Relaxed crystal structures

VI2 (Pnnm), relaxed in r2SCAN+U+rVV10:
{"group": "Pnnm", "cell": {"a": 6.927, "b": 6.504, "c": 4.209}, "sites": [["V", "2a", 0, 0, 0], ["I", "4g", 0.3395, 0.2603, 0]]}

VI3 (P42/m), relaxed in r2SCAN+U+rVV10:
{"group": "P4_2/m", "cell": {"a": 6.795, "c": 12.829}, "sites": [["V", "2a", 0, 0, 0], ["V", "2c", 0, 0.5, 0], ["I", "4j", 0.3221, 0.2441, 0], ["I", "8k", 0.8381, 0.2558, 0.148]]}

VMoI6 (P42/m), relaxed in r2SCAN+U+rVV10:
{"group": "P4_2/m", "cell": {"a": 6.934, "c": 12.687}, "sites": [["Mo", "2a", 0, 0, 0], ["V", "2c", 0, 0.5, 0], ["I", "4j", 0.3193, 0.2495, 0], ["I", "8k", 0.8393, 0.2605, 0.1497]]}

CuVMoI6 (P42/m), relaxed in r2SCAN+U+rVV10:
{"group": "P4_2/m", "cell": {"a": 6.992, "c": 12.742}, "sites": [["V", "2a", 0, 0, 0], ["Mo", "2c", 0, 0.5, 0], ["Cu", "2e", 0, 0, 0.25], ["I", "4j", 0.313, 0.2494, 0], ["I", "8k", 0.816, 0.2626, 0.1509]]}

CuMnVI6 (P-1), relaxed in r2SCAN+U+rVV10:
{"group": "P-1", "cell": {"a": 6.958, "b": 6.958, "c": 12.634, "alpha": 89.9, "beta": 89.63, "gamma": 89.98}, "sites": [["Cu", "2i", 0.0003, 0.9995, 0.25], ["Mn", "1a", 0, 0, 0], ["Mn", "1b", 0, 0, 0.5], ["V", "1c", 0, 0.5, 0], ["V", "1f", 0.5, 0, 0.5], ["I", "2i", 0.184, 0.2735, 0.1542], ["I", "2i", 0.1874, 0.2682, 0.8463], ["I", "2i", 0.2579, 0.308, 0.5], ["I", "2i", 0.2704, 0.8149, 0.346], ["I", "2i", 0.2716, 0.8137, 0.6539], ["I", "2i", 0.308, 0.7419, 0.9996]]}

CuVMoI6 (Fdd2), relaxed in r2SCAN+U+rVV10:
{"group": "Fdd2", "cell": {"a": 9.729, "b": 10.04, "c": 25.633}, "sites": [["V", "8a", 0, 0, 0], ["Mo", "8a", 0, 0, 0.248], ["Cu", "8a", 0, 0, 0.1207], ["I", "16b", 0.2863, 0.0271, -0.0008], ["I", "16b", 0.0386, 0.7771, 0.0738], ["I", "16b", 0.0286, 0.7906, 0.9242]]}

Cr2VI6 (Pnnm), relaxed in r2SCAN+U+rVV10:
{"group": "Pnnm", "cell": {"a": 7.259, "b": 6.64, "c": 12.188}, "sites": [["V", "2a", 0, 0, 0], ["Cr", "4e", 0, 0, 0.3333], ["I", "4g", 0.3445, 0.2639, 0], ["I", "8h", 0.3486, 0.2672, 0.3304]]}

InVI3 (Pnma), relaxed in r2SCAN+U+rVV10:
{"group": "Pnma", "cell": {"a": 8.099, "b": 11.093, "c": 7.519}, "sites": [["In", "4c", 0.0986, 0.25, 0.9605], ["V", "4b", 0, 0, 0.5], ["I", "4c", 0.4911, 0.25, 0.1037], ["I", "8d", 0.3099, 0.0442, 0.6811]]}

Mn2VI6 (Pnnm), relaxed in r2SCAN+U+rVV10:
{"group": "Pnnm", "cell": {"a": 21.409, "b": 6.758, "c": 4.151}, "sites": [["V", "2a", 0, 0, 0], ["Mn", "4g", 0.3329, 0.4998, 0], ["I", "4g", 0.1104, 0.2408, 0], ["I", "4g", 0.4465, 0.2608, 0], ["I", "4g", 0.7798, 0.2454, 0]]}

Mn2VI6 (Pnnm), relaxed in HSE06:
{"group": "Pnnm", "cell": {"a": 7.106, "b": 6.695, "c": 12.681}, "sites": [["V", "2a", 0, 0, 0], ["Mn", "4e", 0, 0, 0.3335], ["I", "4g", 0.3327, 0.2657, 0], ["I", "8h", 0.3387, 0.2713, 0.3346]]}
